Relaxed structures: Fm-3m NaBr(100) on Fm-3m BaSe(100)

5 cells of NaBr(100) on 4 of BaSe(100), with [031] along [011]; the film is strained by +0.4% and +0.4% in the plane and +0.1% along its normal. The learned potential PET-MAD placed the film on the substrate, for up to three pairs of terminations. DFT then relaxed up to 6 Å on each side of the interface, with the rest of the substrate held and the rest of the film rigid, and the same atoms of each slab alone.

The interface (24 Ba, 35 Br, 35 Na and 24 Se atoms), relaxed in r2SCAN+rVV10:
118
Lattice="9.3468 0 0 0 9.3468 0 0 0 51.2" pbc="T T F"
Se 0.002 0.005 6.752
Se 4.675 0.005 6.752
Ba 2.339 2.341 6.774
Ba 7.012 2.341 6.774
Se 0.002 4.679 6.752
Se 4.675 4.679 6.752
Ba 2.339 7.014 6.774
Ba 7.012 7.014 6.774
Ba 0.003 0.005 10.004
Ba 4.677 0.005 10.004
Se 2.338 2.343 10.01
Se 7.012 2.343 10.01
Ba 0.003 4.679 10.004
Ba 4.677 4.679 10.004
Se 2.338 7.017 10.01
Se 7.012 7.017 10.01
Se 0 0 13.325
Se 4.673 0 13.325
Ba 2.337 2.337 13.325
Ba 7.01 2.337 13.325
Se 0 4.673 13.325
Se 4.673 4.673 13.325
Ba 2.337 7.01 13.325
Ba 7.01 7.01 13.325
Ba 0 0 16.629
Ba 4.673 0 16.629
Se 2.337 2.337 16.629
Se 7.01 2.337 16.629
Ba 0 4.673 16.629
Ba 4.673 4.673 16.629
Se 2.337 7.01 16.629
Se 7.01 7.01 16.629
Ba 2.338 2.334 19.948
Ba 7.011 2.337 19.921
Se 0.011 4.677 19.945
Se 4.67 4.682 19.938
Ba 2.339 7.01 19.949
Ba 7.011 7.01 19.949
Se 0.005 9.336 19.941
Se 4.666 9.342 19.931
Se 7 2.345 23.126
Ba 4.639 0.04 23.194
Se 2.329 2.321 23.216
Ba 0.042 4.633 23.208
Ba 4.714 4.71 23.201
Se 7.01 7.023 23.219
Ba 9.307 9.308 23.206
Se 2.348 7.004 23.255
Na 2.46 6.95 26.255
Br 3.579 0.311 26.59
Br 1.4 4.247 26.611
Br 5.181 5.84 26.606
Br 9.113 8.02 26.598
Na 0.729 1.467 26.808
Na 4.352 3.057 26.832
Na 6.351 8.71 26.775
Br 7.202 2.24 26.891
Na 7.954 5.106 26.866
Na 3.46 0.34 29.641
Na 1.53 4.194 29.631
Na 5.231 5.977 29.642
Br 2.486 6.945 29.589
Na 9.085 7.909 29.63
Br 0.683 1.358 29.675
Na 7.176 2.255 29.718
Br 4.318 3.171 29.679
Br 8.067 5.119 29.694
Br 6.253 8.754 29.661
Br 3.427 0.395 32.608
Na 0.623 1.33 32.608
Br 7.165 2.264 32.608
Na 4.361 3.199 32.608
Br 1.557 4.134 32.608
Na 8.1 5.069 32.608
Br 5.296 6.003 32.608
Na 2.492 6.938 32.608
Br 9.035 7.873 32.608
Na 6.231 8.807 32.608
Na 3.427 0.395 35.556
Br 0.623 1.33 35.556
Na 7.165 2.264 35.556
Br 4.361 3.199 35.556
Na 1.557 4.134 35.556
Br 8.1 5.069 35.556
Na 5.296 6.003 35.556
Br 2.492 6.938 35.556
Na 9.035 7.873 35.556
Br 6.231 8.807 35.556
Br 3.427 0.395 38.504
Na 0.623 1.33 38.504
Br 7.165 2.264 38.504
Na 4.361 3.199 38.504
Br 1.557 4.134 38.504
Na 8.1 5.069 38.504
Br 5.296 6.003 38.504
Na 2.492 6.938 38.504
Br 9.035 7.873 38.504
Na 6.231 8.807 38.504
Br 0.624 1.326 41.436
Br 4.363 3.196 41.436
Br 8.102 5.065 41.436
Br 2.494 6.934 41.436
Br 6.232 8.804 41.436
Na 3.439 0.398 41.471
Na 7.177 2.267 41.471
Na 1.569 4.137 41.471
Na 5.308 6.006 41.471
Na 9.047 7.875 41.471
Na 0.629 1.327 44.331
Na 4.368 3.196 44.331
Na 8.107 5.065 44.331
Na 2.498 6.935 44.331
Na 6.237 8.804 44.331
Br 3.431 0.389 44.46
Br 7.17 2.259 44.46
Br 1.562 4.128 44.46
Br 5.301 5.997 44.46
Br 9.039 7.867 44.46

The strained slab of Fm-3m NaBr(100) alone (35 Br and 35 Na atoms), relaxed in r2SCAN+rVV10:
70
Lattice="9.3468 0 0 0 9.3468 0 0 0 32" pbc="T T F"
Br 3.429 0.395 7.1
Br 7.167 2.264 7.099
Br 1.56 4.133 7.1
Br 5.298 6.004 7.098
Br 9.036 7.872 7.102
Na 0.628 1.328 7.233
Na 4.366 3.201 7.232
Na 8.103 5.071 7.231
Na 2.495 6.939 7.233
Na 6.235 8.808 7.231
Na 3.424 0.397 10.08
Br 0.618 1.33 10.12
Na 7.161 2.265 10.077
Br 4.355 3.201 10.119
Na 1.555 4.135 10.077
Br 8.095 5.066 10.118
Na 5.294 6.005 10.079
Br 2.488 6.939 10.117
Na 9.033 7.872 10.081
Br 6.228 8.807 10.12
Br 3.421 0.402 13.05
Na 0.617 1.337 13.05
Br 7.159 2.271 13.05
Na 4.355 3.206 13.05
Br 1.551 4.141 13.05
Na 8.094 5.075 13.05
Br 5.29 6.01 13.05
Na 2.486 6.945 13.05
Br 9.029 7.88 13.05
Na 6.225 8.814 13.05
Na 3.421 0.402 15.998
Br 0.617 1.337 15.998
Na 7.159 2.271 15.998
Br 4.355 3.206 15.998
Na 1.551 4.141 15.998
Br 8.094 5.075 15.998
Na 5.29 6.01 15.998
Br 2.486 6.945 15.998
Na 9.029 7.88 15.998
Br 6.225 8.814 15.998
Br 3.421 0.402 18.946
Na 0.617 1.337 18.946
Br 7.159 2.271 18.946
Na 4.355 3.206 18.946
Br 1.551 4.141 18.946
Na 8.094 5.075 18.946
Br 5.29 6.01 18.946
Na 2.486 6.945 18.946
Br 9.029 7.88 18.946
Na 6.225 8.814 18.946
Na 3.433 0.405 21.913
Br 0.618 1.333 21.878
Na 7.171 2.274 21.913
Br 4.357 3.203 21.878
Na 1.563 4.144 21.913
Br 8.096 5.072 21.878
Na 5.302 6.013 21.913
Br 2.488 6.941 21.878
Na 9.041 7.882 21.913
Br 6.226 8.811 21.878
Na 0.623 1.333 24.773
Na 4.362 3.203 24.773
Na 8.1 5.072 24.773
Na 2.492 6.942 24.773
Na 6.231 8.811 24.773
Br 3.425 0.396 24.902
Br 7.164 2.265 24.902
Br 1.556 4.135 24.902
Br 5.295 6.004 24.902
Br 9.033 7.873 24.902
